Relaxed structures from a DFT study of rutile TiO2 with 1 Si for Ti in 8 formula units; (101) film clamped to the lattice of IrO2

They can include metastable forms, forms that only their symmetry keeps from distorting, and reference structures, such as a clean host or a free molecule. Many lattices were held, and may come from another functional. Learned potentials proposed many of the starting structures, and made any amorphous part.

A crystal, started in the rutile structure (16 O, 1 Si and 7 Ti atoms), loosely relaxed in PBEsol while clamped as a (101) film:
24
Lattice="4.6144 4.4739 -0.2309 4.5884 -4.471 -0.2384 -4.8648 0.0163 -5.5972" pbc="T T T"
O -3.45 1.349 -5.656
O 3.513 0.916 -4.581
Ti 2.174 2.34 -4.556
Ti 2.17 -2.132 -4.493
O 0.643 -0.895 -4.453
O -1.09 0.913 -4.368
O 0.659 3.58 -4.432
Ti 4.528 0.077 -3.167
O 1.279 1.341 -3.062
O 3.026 3.153 -3.103
O 2.972 -1.369 -2.967
O 1.306 -3.097 -2.879
Ti -0.142 0.017 -2.93
O 5.378 -0.921 -1.763
O 3.583 -3.522 -1.676
O 3.633 0.915 -1.675
Si 2.209 -2.229 -1.604
Ti 2.159 2.165 -1.598
O 0.833 -0.935 -1.532
O 6.041 1.369 -0.478
O 7.747 -1.326 -0.417
O 3.094 -1.376 -0.319
Ti 4.657 0.065 -0.281
Ti -0.012 0.014 -0.042

A crystal, started in the rutile structure (Ti7SiO16), relaxed in PBEsol while clamped as a (101) film:
{"group": "P-1", "cell": {"a": 6.409, "b": 6.434, "c": 7.351, "alpha": 114.9, "beta": 115.2, "gamma": 91.71}, "sites": [["O", "2i", 0.0553, 0.2454, 0.5016], ["O", "2i", 0.1184, 0.4269, 0.2509], ["O", "2i", 0.1349, 0.8209, 0.2564], ["O", "2i", 0.2056, 0.0053, 0.0001], ["O", "2i", 0.3021, 0.4921, 0.9995], ["O", "2i", 0.3807, 0.701, 0.7747], ["O", "2i", 0.3926, 0.0731, 0.7729], ["O", "2i", 0.4466, 0.2589, 0.5021], ["Si", "1d", 0.5, 0, 0], ["Ti", "1c", 0, 0.5, 0], ["Ti", "2i", 0.1244, 0.1094, 0.2474], ["Ti", "2i", 0.2514, 0.7277, 0.5059], ["Ti", "2i", 0.3768, 0.3563, 0.7526]]}

A crystal, started in the rutile structure (Ti7SiO16), relaxed in r2SCAN+rVV10 while clamped as a (101) film:
{"group": "P-1", "cell": {"a": 6.411, "b": 6.425, "c": 7.362, "alpha": 114.76, "beta": 115.33, "gamma": 91.62}, "sites": [["O", "2i", 0.0553, 0.2451, 0.5016], ["O", "2i", 0.1193, 0.4279, 0.2523], ["O", "2i", 0.1343, 0.8212, 0.2555], ["O", "2i", 0.2062, 0.0052, 0.0002], ["O", "2i", 0.3019, 0.4922, 0.9994], ["O", "2i", 0.3811, 0.7015, 0.7752], ["O", "2i", 0.3928, 0.0735, 0.7739], ["O", "2i", 0.4469, 0.2584, 0.5026], ["Si", "1d", 0.5, 0, 0], ["Ti", "1c", 0, 0.5, 0], ["Ti", "2i", 0.1241, 0.1112, 0.2471], ["Ti", "2i", 0.2522, 0.7312, 0.5069], ["Ti", "2i", 0.3767, 0.3584, 0.7528]]}

A crystal, started in the rutile structure (Ti7SiO16), relaxed in LDA while clamped as a (101) film:
{"group": "P-1", "cell": {"a": 6.371, "b": 6.377, "c": 7.299, "alpha": 114.75, "beta": 115.36, "gamma": 91.7}, "sites": [["O", "2i", 0.0546, 0.2449, 0.5009], ["O", "2i", 0.1182, 0.427, 0.2514], ["O", "2i", 0.1354, 0.8214, 0.2566], ["O", "2i", 0.2061, 0.0056, 0.0003], ["O", "2i", 0.3015, 0.4915, 0.9992], ["O", "2i", 0.3805, 0.6996, 0.7748], ["O", "2i", 0.3923, 0.0732, 0.7721], ["O", "2i", 0.447, 0.2596, 0.5022], ["Si", "1d", 0.5, 0, 0], ["Ti", "1c", 0, 0.5, 0], ["Ti", "2i", 0.1243, 0.1119, 0.2473], ["Ti", "2i", 0.2518, 0.7314, 0.506], ["Ti", "2i", 0.3765, 0.3601, 0.7523]]}
